Relaxed surfaces of PbBi4Te7 (P-3m1)

Miller indices refer to the conventional cell with roughly a = 4.5 Å, c = 25.2 Å. A slab's termination, or an adsorbate's site, needn't be the most stable one. Unless it was free, the lattice is the bulk crystal's, which may come from another functional.

A (0001) slab (4 Bi, 1 Pb and 7 Te atoms), relaxed in r2SCAN+rVV10 with the first 6 atoms held:
12
Lattice="4.4226 0 0 -2.2113 3.8301 0 0 0 36.2048" pbc="T T F"
Bi 2.211 1.277 12.983
Te 0 2.553 14.683
Te 0 0 17.623
Bi 2.211 1.277 19.31
Te 0 2.553 21.342
Pb 0 0 23.299
Te 2.211 1.277 7.244
Bi 0 2.553 8.933
Te 0 0 10.966
Te 2.211 1.277 25.243
Bi 0 2.553 27.287
Te 0 0 28.96

A (10-14) slab (16 Bi, 4 Pb and 28 Te atoms), relaxed in r2SCAN+rVV10 with the first 24 atoms held:
48
Lattice="4.4226 0 0 0 29.0524 0 0 0 24.745" pbc="T T F"
Te 2.211 2.803 10.484
Te 0 15 10.541
Bi 0 0.696 10.679
Te 0 10.487 10.745
Bi 2.211 12.882 10.729
Pb 0 25.013 10.745
Te 2.211 27.349 10.693
Bi 2.211 8.092 10.762
Bi 0 20.277 10.811
Te 2.211 22.677 10.798
Te 0 5.974 10.95
Te 2.211 18.171 11.007
Te 0 0.783 13.739
Te 2.211 12.98 13.795
Te 0 25.329 13.947
Bi 2.211 27.729 13.934
Bi 0 6.072 14.016
Te 2.211 8.467 14
Bi 0 10.862 13.983
Pb 2.211 22.993 14
Bi 2.211 18.258 14.066
Te 0 20.657 14.052
Te 2.211 3.954 14.204
Te 0 16.151 14.261
Te 0 4.967 7.336
Te 2.211 17.081 7.295
Te 0 0.402 7.477
Bi 2.211 3.026 7.524
Te 2.211 12.524 7.528
Bi 0 15.149 7.567
Pb 2.211 27.351 7.619
Te 0 24.783 7.682
Te 2.211 8.086 7.824
Bi 0 10.346 7.796
Te 0 20.311 7.826
Bi 2.211 22.493 7.867
Bi 2.211 8.608 16.949
Te 0 10.868 16.921
Bi 0 25.513 16.878
Te 2.211 27.696 16.919
Pb 0 20.655 17.126
Te 2.211 23.223 17.063
Bi 2.211 3.805 17.178
Te 0 6.43 17.217
Bi 0 15.927 17.221
Te 2.211 18.552 17.268
Te 2.211 13.987 17.409
Te 0 1.872 17.45

A (10-13) slab (24 Bi, 6 Pb and 42 Te atoms), relaxed in r2SCAN+rVV10 with the first 26 atoms held:
72
Lattice="8.8452 0 0 2.2113 27.2279 0 0 0 24.877" pbc="T T F"
Pb 4.423 25.612 10.702
Pb 8.845 25.612 10.702
Te 2.211 23.298 11.034
Te 6.634 23.298 11.034
Bi 4.423 20.918 11.334
Bi 8.845 20.918 11.334
Te 4.423 15.645 11.696
Te 8.845 15.645 11.696
Te 2.211 18.849 11.779
Te 6.634 18.849 11.779
Bi 2.211 13.565 12.136
Bi 6.634 13.565 12.136
Te 4.423 11.189 12.438
Te 8.845 11.189 12.438
Bi 2.211 8.814 12.741
Bi 6.634 8.814 12.741
Te 2.211 3.53 13.098
Te 6.634 3.53 13.098
Te 4.423 6.734 13.181
Te 8.845 6.734 13.181
Bi 4.423 1.461 13.543
Bi 8.845 1.461 13.543
Te 4.423 26.308 13.843
Te 8.845 26.308 13.843
Pb 2.211 23.995 14.175
Pb 6.634 23.995 14.175
Pb 2.202 27.088 7.457
Te 4.417 25.066 7.644
Te 8.844 25.101 7.638
Bi 2.24 22.885 8.127
Te 2.211 17.314 8.24
Te 4.4 20.611 8.207
Bi 6.629 22.527 8.179
Te 6.628 17.319 8.253
Te 8.87 20.541 8.362
Bi 4.423 15.41 8.751
Bi 8.839 15.415 8.752
Te 2.207 12.804 9.07
Te 6.635 12.804 9.071
Bi 4.422 10.577 9.437
Bi 8.845 10.591 9.436
Te 8.845 5.134 9.581
Te 4.425 5.178 9.607
Te 2.211 8.442 9.724
Te 6.633 8.442 9.724
Bi 2.234 3.282 10.134
Bi 6.613 3.283 10.131
Te 8.85 0.63 10.387
Te 4.421 0.617 10.545
Te 4.424 21.762 14.332
Te 8.84 21.749 14.49
Bi 2.232 19.096 14.746
Bi 6.611 19.097 14.742
Te 2.212 13.937 15.153
Te 6.634 13.937 15.153
Te 4.42 17.201 15.27
Te 8.845 17.245 15.296
Bi 4.424 11.802 15.44
Bi 8.845 11.788 15.441
Te 2.21 9.575 15.806
Te 6.638 9.575 15.807
Bi 4.422 6.969 16.126
Bi 8.851 6.964 16.125
Te 8.82 1.838 16.515
Te 2.218 5.06 16.624
Te 6.634 5.065 16.637
Te 4.445 1.768 16.67
Bi 8.816 26.722 16.749
Bi 4.427 27.08 16.698
Te 2.212 24.506 17.239
Te 6.639 24.541 17.233
Pb 8.855 22.519 17.42
